Relaxed structures: P6/mmm AlB2(0001) on Fm-3m Au(111)

12 cells of AlB2(0001) on 13 of Au(111), with [01-10] along [3-41]; the film is strained by +1.3% and +1.3% in the plane and +0.2% along its normal. The learned potential PET-MAD placed the film on the substrate, for up to three pairs of terminations. DFT then relaxed up to 6 Å on each side of the interface, with the rest of the substrate held and the rest of the film rigid, and the same atoms of each slab alone.

The interface (48 Al, 65 Au and 96 B atoms), relaxed in r2SCAN+rVV10:
209
Lattice="-2.9074 10.0714 0 -7.2684 -7.5535 0 0 0 36" pbc="T T F"
Au -7.267 -5.878 6.501
Au -5.813 -3.36 6.501
Au -7.267 -0.842 6.501
Au -4.359 -0.842 6.501
Au -1.452 -0.842 6.501
Au -8.721 1.676 6.501
Au -5.813 1.676 6.501
Au -2.906 1.676 6.501
Au -7.267 4.194 6.501
Au -4.359 4.194 6.501
Au -1.452 4.194 6.501
Au -5.813 6.711 6.501
Au -2.906 6.711 6.501
Au -5.814 -5.04 8.929
Au -7.268 -2.522 8.929
Au -4.361 -2.522 8.929
Au -8.722 -0.004 8.929
Au -5.814 -0.004 8.929
Au -2.907 -0.004 8.929
Au -7.268 2.514 8.929
Au -4.361 2.514 8.929
Au -1.454 2.514 8.929
Au -5.814 5.032 8.929
Au -2.907 5.032 8.929
Au -4.361 7.549 8.929
Au -2.907 10.067 8.929
Au -7.268 -4.196 11.3
Au -4.361 -4.196 11.3
Au -8.722 -1.679 11.3
Au -5.815 -1.679 11.3
Au -2.907 -1.679 11.3
Au -7.268 0.839 11.3
Au -4.361 0.839 11.3
Au -1.454 0.839 11.3
Au -8.722 3.357 11.3
Au -5.815 3.357 11.3
Au -2.907 3.357 11.3
Au -4.361 5.875 11.3
Au -2.907 8.393 11.3
Au -4.307 -0.815 13.644
Au -8.689 1.7 13.643
Au -7.279 4.193 13.636
Au -5.797 6.701 13.642
Au -2.883 6.656 13.643
Au -7.23 -5.835 13.731
Au -5.811 -3.322 13.678
Au -7.281 -0.877 13.651
Au -1.371 -0.849 13.688
Au -5.752 1.648 13.662
Au -2.838 1.633 13.734
Au -4.363 4.136 13.674
Au -1.475 4.164 13.732
Au -4.161 -2.258 16.016
Au -8.852 0.257 16.027
Au -7.029 2.467 16.039
Au -6.231 5.081 16.047
Au -4.249 7.161 16.028
Au -6.017 -0.242 16.05
Au -7.932 -2.315 16.238
Au -4.271 1.851 16.23
Au -1.495 2.495 16.244
Au -9.73 2.928 16.221
Au -6.01 -4.361 16.262
Au -2.267 -0.267 16.267
Au -3.488 4.522 16.282
Al -7.956 4.05 17.948
Al -2.515 6.205 17.926
Al -4.175 -0.249 17.95
Al -4.696 -3.156 18.23
Al -6.952 -0.942 18.228
Al -8.996 1.392 18.217
Al -5.961 1.985 18.221
Al -4.77 8.089 18.234
Al -7.556 -3.84 18.267
Al -1.04 0.844 18.264
Al -3.142 2.922 18.277
Al -5.18 5.04 18.254
B -6.333 -2.55 19.833
B -3.43 -1.695 19.827
B -5.125 -1.291 19.809
B -8.518 -0.455 19.809
B -5.595 0.391 19.816
B -7.3 0.812 19.793
B -4.378 1.64 19.849
B -7.789 2.502 19.806
B -9.482 2.929 19.837
B -4.877 3.328 19.835
B -6.567 3.746 19.806
B -7.066 5.416 19.824
B -4.138 6.267 19.829
B -5.847 6.687 19.808
B -2.94 7.533 19.802
B -3.426 9.21 19.83
B -7.066 -5.482 19.854
B -5.857 -4.238 19.863
B -8.043 -2.136 19.853
B -2.219 -0.433 19.868
B -2.697 1.236 19.858
B -1.486 2.489 19.888
B -1.969 4.163 19.864
B -3.65 4.586 19.872
Al -7.54 -3.807 21.491
Al -4.632 -2.968 21.469
Al -6.813 -0.865 21.464
Al -3.909 -0.026 21.456
Al -0.995 0.811 21.489
Al -8.987 1.232 21.461
Al -6.092 2.072 21.465
Al -3.184 2.907 21.494
Al -8.271 4.167 21.455
Al -5.365 5.005 21.472
Al -2.451 5.845 21.456
Al -4.632 7.94 21.468
B -7.055 -5.487 23.096
B -5.844 -4.229 23.096
B -6.329 -2.55 23.096
B -8.024 -2.13 23.096
B -3.421 -1.711 23.096
B -5.117 -1.291 23.096
B -8.509 -0.452 23.096
B -2.21 -0.452 23.096
B -5.602 0.387 23.096
B -7.298 0.807 23.096
B -2.694 1.227 23.096
B -4.39 1.646 23.096
B -7.782 2.486 23.096
B -1.483 2.486 23.096
B -9.478 2.905 23.096
B -4.875 3.325 23.096
B -6.571 3.745 23.096
B -1.967 4.164 23.096
B -3.663 4.584 23.096
B -7.055 5.423 23.096
B -4.148 6.262 23.096
B -5.844 6.682 23.096
B -2.936 7.521 23.096
B -3.421 9.2 23.096
Al -7.54 -3.809 24.731
Al -4.633 -2.97 24.731
Al -6.813 -0.871 24.731
Al -3.906 -0.032 24.731
Al -0.998 0.807 24.731
Al -8.993 1.227 24.731
Al -6.086 2.066 24.731
Al -3.179 2.905 24.731
Al -8.267 4.164 24.731
Al -5.359 5.003 24.731
Al -2.452 5.843 24.731
Al -4.633 7.941 24.731
B -7.045 -5.488 26.332
B -5.834 -4.229 26.331
B -6.318 -2.551 26.332
B -8.015 -2.131 26.331
B -3.411 -1.711 26.332
B -5.107 -1.291 26.331
B -8.498 -0.453 26.332
B -2.2 -0.452 26.331
B -5.591 0.387 26.332
B -7.288 0.807 26.331
B -2.684 1.226 26.332
B -4.38 1.646 26.331
B -7.772 2.485 26.332
B -1.473 2.485 26.331
B -9.468 2.905 26.331
B -4.864 3.324 26.332
B -6.561 3.744 26.331
B -1.957 4.164 26.332
B -3.654 4.584 26.331
B -7.045 5.422 26.332
B -4.137 6.262 26.332
B -5.834 6.682 26.331
B -2.927 7.521 26.331
B -3.411 9.199 26.332
Al -7.525 -3.799 28.081
Al -4.618 -2.959 28.081
Al -6.798 -0.861 28.081
Al -3.891 -0.022 28.081
Al -0.984 0.817 28.081
Al -8.979 1.237 28.081
Al -6.072 2.076 28.081
Al -3.164 2.916 28.081
Al -8.252 4.174 28.081
Al -5.345 5.014 28.081
Al -2.438 5.853 28.081
Al -4.618 7.951 28.081
B -7.039 -5.477 29.577
B -5.827 -4.217 29.577
B -6.312 -2.539 29.577
B -8.008 -2.119 29.577
B -3.405 -1.7 29.577
B -5.101 -1.28 29.577
B -8.493 -0.441 29.577
B -2.193 -0.441 29.577
B -5.585 0.398 29.577
B -7.281 0.818 29.577
B -2.678 1.238 29.577
B -4.374 1.658 29.577
B -7.766 2.496 29.577
B -1.466 2.497 29.577
B -9.462 2.917 29.577
B -4.859 3.336 29.577
B -6.554 3.756 29.577
B -1.951 4.175 29.577
B -3.647 4.595 29.577
B -7.039 5.434 29.577
B -4.132 6.273 29.577
B -5.827 6.693 29.577
B -2.92 7.533 29.577
B -3.405 9.211 29.577

The strained slab of P6/mmm AlB2(0001) alone (48 Al and 96 B atoms), relaxed in r2SCAN+rVV10:
144
Lattice="-2.9074 10.0714 0 -7.2684 -7.5535 0 0 0 25.6" pbc="T T F"
Al -7.523 -3.792 7.052
Al -4.616 -2.953 7.052
Al -6.796 -0.855 7.052
Al -3.889 -0.015 7.052
Al -0.982 0.824 7.052
Al -8.977 1.243 7.052
Al -6.07 2.083 7.052
Al -3.162 2.922 7.052
Al -8.25 4.181 7.052
Al -5.343 5.02 7.052
Al -2.435 5.859 7.052
Al -4.616 7.958 7.052
B -7.045 -5.472 8.806
B -5.825 -4.215 8.806
B -6.318 -2.534 8.806
B -8.006 -2.117 8.806
B -3.411 -1.695 8.806
B -5.099 -1.277 8.806
B -8.499 -0.436 8.806
B -2.191 -0.438 8.806
B -5.591 0.403 8.806
B -7.279 0.821 8.806
B -2.684 1.243 8.806
B -4.372 1.66 8.806
B -7.772 2.502 8.806
B -1.464 2.499 8.806
B -9.46 2.919 8.806
B -4.864 3.341 8.806
B -6.552 3.758 8.806
B -1.957 4.18 8.806
B -3.645 4.598 8.806
B -7.045 5.439 8.806
B -4.138 6.278 8.806
B -5.825 6.696 8.806
B -2.918 7.535 8.806
B -3.411 9.216 8.806
Al -7.53 -3.794 10.408
Al -4.622 -2.955 10.408
Al -6.803 -0.856 10.408
Al -3.895 -0.017 10.408
Al -0.988 0.822 10.408
Al -8.983 1.242 10.408
Al -6.076 2.081 10.408
Al -3.168 2.92 10.408
Al -8.256 4.179 10.408
Al -5.349 5.019 10.408
Al -2.442 5.858 10.408
Al -4.622 7.956 10.408
B -7.046 -5.474 12.05
B -5.835 -4.215 12.05
B -6.319 -2.537 12.05
B -8.015 -2.117 12.05
B -3.412 -1.698 12.05
B -5.108 -1.278 12.05
B -8.5 -0.439 12.05
B -2.2 -0.439 12.05
B -5.592 0.401 12.05
B -7.288 0.82 12.05
B -2.685 1.24 12.05
B -4.381 1.66 12.05
B -7.773 2.499 12.05
B -1.474 2.499 12.05
B -9.469 2.918 12.05
B -4.866 3.338 12.05
B -6.561 3.758 12.05
B -1.958 4.177 12.05
B -3.654 4.597 12.05
B -7.046 5.436 12.05
B -4.139 6.276 12.05
B -5.835 6.695 12.05
B -2.927 7.535 12.05
B -3.412 9.213 12.05
Al -7.531 -3.796 13.685
Al -4.623 -2.956 13.685
Al -6.804 -0.858 13.685
Al -3.897 -0.019 13.685
Al -0.989 0.82 13.685
Al -8.984 1.24 13.685
Al -6.077 2.079 13.685
Al -3.17 2.918 13.685
Al -8.258 4.177 13.685
Al -5.35 5.017 13.685
Al -2.443 5.856 13.685
Al -4.623 7.954 13.685
B -7.035 -5.475 15.286
B -5.825 -4.216 15.285
B -6.309 -2.538 15.286
B -8.005 -2.117 15.285
B -3.401 -1.698 15.286
B -5.098 -1.278 15.285
B -8.489 -0.439 15.286
B -2.191 -0.439 15.285
B -5.582 0.4 15.286
B -7.278 0.82 15.285
B -2.674 1.239 15.286
B -4.371 1.659 15.285
B -7.762 2.498 15.286
B -1.464 2.499 15.285
B -9.459 2.918 15.285
B -4.855 3.337 15.286
B -6.552 3.757 15.285
B -1.948 4.177 15.286
B -3.644 4.597 15.285
B -7.035 5.436 15.286
B -4.128 6.275 15.286
B -5.825 6.695 15.285
B -2.918 7.534 15.285
B -3.401 9.212 15.286
Al -7.516 -3.785 17.035
Al -4.609 -2.946 17.035
Al -6.789 -0.848 17.035
Al -3.882 -0.009 17.035
Al -0.975 0.831 17.035
Al -8.97 1.25 17.035
Al -6.062 2.089 17.035
Al -3.155 2.929 17.035
Al -8.243 4.188 17.035
Al -5.336 5.027 17.035
Al -2.428 5.866 17.035
Al -4.609 7.964 17.035
B -7.03 -5.464 18.531
B -5.818 -4.204 18.531
B -6.303 -2.526 18.531
B -7.999 -2.106 18.531
B -3.396 -1.687 18.531
B -5.091 -1.267 18.531
B -8.484 -0.428 18.531
B -2.184 -0.427 18.531
B -5.576 0.411 18.531
B -7.272 0.832 18.531
B -2.669 1.251 18.531
B -4.364 1.671 18.531
B -7.757 2.51 18.531
B -1.457 2.51 18.531
B -9.452 2.93 18.531
B -4.849 3.349 18.531
B -6.545 3.769 18.531
B -1.942 4.188 18.531
B -3.638 4.608 18.531
B -7.03 5.447 18.531
B -4.123 6.286 18.531
B -5.818 6.707 18.531
B -2.911 7.546 18.531
B -3.396 9.224 18.531

The interface (48 Al, 65 Au and 96 B atoms), relaxed in r2SCAN+rVV10:
209
Lattice="-2.9074 10.0714 0 -7.2684 -7.5535 0 0 0 38.4" pbc="T T F"
Au -7.267 -5.878 7.678
Au -5.813 -3.36 7.678
Au -7.267 -0.842 7.678
Au -4.359 -0.842 7.678
Au -1.452 -0.842 7.678
Au -8.721 1.676 7.678
Au -5.813 1.676 7.678
Au -2.906 1.676 7.678
Au -7.267 4.194 7.678
Au -4.359 4.194 7.678
Au -1.452 4.194 7.678
Au -5.813 6.711 7.678
Au -2.906 6.711 7.678
Au -5.814 -5.04 10.106
Au -7.268 -2.522 10.106
Au -4.361 -2.522 10.106
Au -8.722 -0.004 10.106
Au -5.814 -0.004 10.106
Au -2.907 -0.004 10.106
Au -7.268 2.514 10.106
Au -4.361 2.514 10.106
Au -1.454 2.514 10.106
Au -5.814 5.032 10.106
Au -2.907 5.032 10.106
Au -4.361 7.549 10.106
Au -2.907 10.067 10.106
Au -7.268 -4.196 12.477
Au -4.361 -4.196 12.477
Au -8.722 -1.679 12.477
Au -5.815 -1.679 12.477
Au -2.907 -1.679 12.477
Au -7.268 0.839 12.477
Au -4.361 0.839 12.477
Au -1.454 0.839 12.477
Au -8.722 3.357 12.477
Au -5.815 3.357 12.477
Au -2.907 3.357 12.477
Au -4.361 5.875 12.477
Au -2.907 8.393 12.477
Au -7.252 -5.855 14.823
Au -5.855 -3.352 14.839
Au -4.353 -0.864 14.815
Au -7.291 -0.803 14.817
Au -1.424 -0.835 14.844
Au -5.763 1.716 14.824
Au -2.86 1.659 14.849
Au -8.679 1.755 14.842
Au -1.467 4.221 14.845
Au -7.237 4.242 14.851
Au -4.352 4.207 14.872
Au -5.805 6.748 14.862
Au -2.881 6.744 14.885
Au -5.844 0.036 17.116
Au -5.826 -5.123 17.214
Au -4.709 -2.551 17.227
Au -7.56 -2.251 17.23
Au -2.995 -0.27 17.219
Au -0.163 0.12 17.218
Au -8.668 0.38 17.24
Au -4.166 2.337 17.231
Au -6.984 2.68 17.231
Au -1.369 2.656 17.206
Au -3.079 4.979 17.236
Au -5.872 5.265 17.227
Au -4.23 7.549 17.227
B -5.342 -1.573 19.333
B -7.046 -1.169 19.333
B -4.143 -0.301 19.331
B -7.547 0.505 19.343
B -4.643 1.377 19.339
B -6.35 1.779 19.339
B -6.089 -4.511 19.387
B -7.794 -4.099 19.354
B -4.871 -3.252 19.384
B -8.259 -2.421 19.384
B -2.45 -0.731 19.378
B -1.234 0.518 19.356
B -9.24 0.934 19.38
B -1.725 2.193 19.391
B -9.714 2.621 19.392
B -3.431 2.626 19.381
B -6.819 3.456 19.38
B -8.514 3.889 19.358
B -3.897 4.303 19.37
B -5.603 4.714 19.402
B -2.697 5.561 19.394
B -6.086 6.386 19.365
B -3.188 7.237 19.363
B -4.883 7.652 19.394
Al -7.298 -5.772 20.819
Al -6.556 -2.821 20.811
Al -3.669 -1.974 20.812
Al -8.733 -0.743 20.814
Al -5.844 0.106 20.802
Al -2.954 0.951 20.81
Al -8.024 2.185 20.814
Al -5.133 3.027 20.816
Al -2.207 3.878 20.818
Al -7.303 5.14 20.82
Al -4.392 5.979 20.825
Al -3.665 8.916 20.817
B -6.086 -4.505 22.513
B -7.782 -4.086 22.513
B -4.876 -3.25 22.513
B -8.268 -2.407 22.513
B -5.361 -1.569 22.505
B -7.056 -1.148 22.505
B -2.45 -0.732 22.511
B -4.146 -0.312 22.503
B -7.539 0.532 22.506
B -1.239 0.529 22.515
B -9.235 0.951 22.515
B -4.63 1.368 22.506
B -6.325 1.788 22.507
B -1.724 2.207 22.512
B -9.718 2.629 22.512
B -3.418 2.627 22.514
B -6.81 3.469 22.516
B -8.507 3.886 22.515
B -3.905 4.305 22.516
B -5.601 4.724 22.512
B -2.694 5.566 22.512
B -6.087 6.405 22.517
B -3.178 7.245 22.515
B -4.875 7.663 22.513
Al -7.298 -5.765 24.128
Al -6.571 -2.827 24.128
Al -3.664 -1.988 24.128
Al -8.752 -0.729 24.128
Al -5.844 0.11 24.128
Al -2.937 0.95 24.128
Al -8.025 2.209 24.128
Al -5.117 3.048 24.128
Al -2.21 3.887 24.128
Al -7.298 5.146 24.128
Al -4.39 5.985 24.128
Al -3.664 8.923 24.128
B -6.086 -4.506 25.763
B -7.782 -4.086 25.763
B -4.875 -3.247 25.763
B -8.267 -2.408 25.763
B -5.36 -1.568 25.763
B -7.055 -1.149 25.763
B -2.452 -0.729 25.763
B -4.148 -0.309 25.763
B -7.54 0.53 25.763
B -1.241 0.53 25.763
B -9.236 0.95 25.763
B -4.633 1.369 25.763
B -6.329 1.789 25.763
B -1.725 2.209 25.763
B -9.721 2.628 25.763
B -3.421 2.628 25.763
B -6.813 3.467 25.763
B -8.509 3.887 25.763
B -3.906 4.307 25.763
B -5.602 4.726 25.763
B -2.694 5.566 25.763
B -6.086 6.405 25.763
B -3.179 7.244 25.763
B -4.875 7.664 25.763
Al -7.299 -5.761 27.384
Al -6.572 -2.824 27.384
Al -3.665 -1.984 27.384
Al -8.753 -0.725 27.384
Al -5.846 0.114 27.384
Al -2.938 0.953 27.384
Al -8.026 2.212 27.384
Al -5.119 3.051 27.384
Al -2.211 3.891 27.384
Al -7.299 5.15 27.384
Al -4.392 5.989 27.384
Al -3.665 8.926 27.384
B -6.078 -4.504 28.983
B -7.775 -4.082 28.983
B -4.867 -3.243 28.983
B -8.258 -2.406 28.983
B -5.351 -1.566 28.983
B -7.048 -1.145 28.983
B -2.444 -0.727 28.983
B -4.14 -0.306 28.983
B -7.532 0.532 28.983
B -1.233 0.534 28.983
B -9.228 0.953 28.983
B -4.624 1.371 28.983
B -6.321 1.792 28.983
B -1.717 2.21 28.983
B -9.712 2.63 28.983
B -3.414 2.632 28.983
B -6.805 3.469 28.983
B -8.502 3.891 28.983
B -3.897 4.309 28.983
B -5.594 4.73 28.983
B -2.687 5.569 28.983
B -6.078 6.407 28.983
B -3.17 7.246 28.983
B -4.867 7.667 28.983
Al -7.288 -5.759 30.74
Al -6.561 -2.821 30.74
Al -3.654 -1.982 30.74
Al -8.741 -0.723 30.74
Al -5.834 0.116 30.74
Al -2.927 0.955 30.74
Al -8.015 2.214 30.74
Al -5.107 3.054 30.74
Al -2.2 3.893 30.74
Al -7.288 5.152 30.74
Al -4.38 5.991 30.74
Al -3.654 8.929 30.74

The strained slab of P6/mmm AlB2(0001) alone (48 Al and 96 B atoms), relaxed in r2SCAN+rVV10:
144
Lattice="-2.9074 10.0714 0 -7.2684 -7.5535 0 0 0 25.6" pbc="T T F"
B -6.081 -4.467 7.1
B -7.785 -4.045 7.1
B -4.878 -3.206 7.1
B -8.262 -2.369 7.1
B -5.355 -1.529 7.1
B -7.059 -1.108 7.1
B -2.447 -0.69 7.1
B -4.151 -0.268 7.1
B -7.535 0.569 7.1
B -1.244 0.571 7.1
B -9.239 0.99 7.1
B -4.628 1.408 7.1
B -6.332 1.83 7.1
B -1.721 2.248 7.1
B -9.716 2.667 7.1
B -3.424 2.669 7.1
B -6.808 3.507 7.1
B -8.512 3.928 7.1
B -3.901 4.346 7.1
B -5.605 4.767 7.1
B -2.698 5.607 7.1
B -6.082 6.444 7.1
B -3.174 7.283 7.1
B -4.878 7.705 7.1
Al -7.298 -5.727 8.551
Al -6.571 -2.79 8.551
Al -3.663 -1.95 8.551
Al -8.751 -0.691 8.551
Al -5.844 0.148 8.551
Al -2.936 0.987 8.551
Al -8.024 2.246 8.551
Al -5.117 3.085 8.551
Al -2.21 3.925 8.551
Al -7.298 5.184 8.551
Al -4.39 6.023 8.551
Al -3.663 8.96 8.551
B -6.091 -4.495 10.322
B -7.787 -4.076 10.322
B -4.88 -3.237 10.322
B -8.271 -2.397 10.322
B -5.364 -1.558 10.322
B -7.06 -1.138 10.322
B -2.457 -0.719 10.322
B -4.153 -0.299 10.322
B -7.544 0.54 10.322
B -1.246 0.54 10.322
B -9.241 0.96 10.322
B -4.637 1.379 10.322
B -6.333 1.799 10.322
B -1.73 2.219 10.322
B -9.725 2.638 10.322
B -3.426 2.638 10.322
B -6.818 3.478 10.322
B -8.514 3.897 10.322
B -3.91 4.317 10.322
B -5.607 4.737 10.322
B -2.699 5.576 10.322
B -6.091 6.415 10.322
B -3.183 7.254 10.322
B -4.88 7.674 10.322
Al -7.304 -5.756 11.919
Al -6.577 -2.818 11.919
Al -3.669 -1.979 11.919
Al -8.757 -0.72 11.919
Al -5.85 0.119 11.919
Al -2.943 0.958 11.919
Al -8.03 2.217 11.919
Al -5.123 3.056 11.919
Al -2.216 3.896 11.919
Al -7.304 5.155 11.919
Al -4.396 5.994 11.919
Al -3.669 8.931 11.919
B -6.092 -4.497 13.554
B -7.788 -4.077 13.554
B -4.881 -3.238 13.554
B -8.273 -2.399 13.554
B -5.365 -1.56 13.554
B -7.061 -1.14 13.554
B -2.458 -0.72 13.554
B -4.154 -0.301 13.554
B -7.546 0.539 13.554
B -1.247 0.539 13.554
B -9.242 0.958 13.554
B -4.638 1.378 13.554
B -6.335 1.798 13.554
B -1.731 2.217 13.554
B -9.726 2.637 13.554
B -3.427 2.637 13.554
B -6.819 3.476 13.554
B -8.515 3.896 13.554
B -3.912 4.315 13.554
B -5.608 4.735 13.554
B -2.7 5.574 13.554
B -6.092 6.414 13.554
B -3.185 7.253 13.554
B -4.881 7.673 13.554
Al -7.305 -5.752 15.175
Al -6.578 -2.815 15.175
Al -3.671 -1.976 15.175
Al -8.759 -0.717 15.175
Al -5.851 0.123 15.175
Al -2.944 0.962 15.175
Al -8.032 2.221 15.175
Al -5.125 3.06 15.175
Al -2.217 3.899 15.175
Al -7.305 5.158 15.175
Al -4.398 5.998 15.175
Al -3.671 8.935 15.175
B -6.084 -4.495 16.774
B -7.78 -4.074 16.774
B -4.873 -3.234 16.774
B -8.264 -2.397 16.774
B -5.357 -1.558 16.774
B -7.054 -1.136 16.774
B -2.45 -0.718 16.774
B -4.146 -0.297 16.774
B -7.537 0.541 16.774
B -1.239 0.542 16.774
B -9.234 0.962 16.774
B -4.63 1.38 16.774
B -6.327 1.801 16.774
B -1.723 2.219 16.774
B -9.718 2.639 16.774
B -3.419 2.64 16.774
B -6.81 3.478 16.774
B -8.507 3.899 16.774
B -3.903 4.317 16.774
B -5.6 4.739 16.774
B -2.693 5.578 16.774
B -6.084 6.416 16.774
B -3.176 7.255 16.774
B -4.873 7.676 16.774
Al -7.294 -5.75 18.53
Al -6.567 -2.813 18.53
Al -3.659 -1.973 18.53
Al -8.747 -0.714 18.53
Al -5.84 0.125 18.53
Al -2.933 0.964 18.53
Al -8.02 2.223 18.53
Al -5.113 3.062 18.53
Al -2.206 3.902 18.53
Al -7.294 5.16 18.53
Al -4.386 6 18.53
Al -3.659 8.937 18.53
